Relaxed crystal structures

Zr4Sb3 (I-43d), relaxed in r2SCAN:
{"group": "I-43d", "cell": {"a": 8.64}, "sites": [["Zr", "16c", 0.0777, 0.0777, 0.0777], ["Sb", "12a", 0.375, 0, 0.25]]}
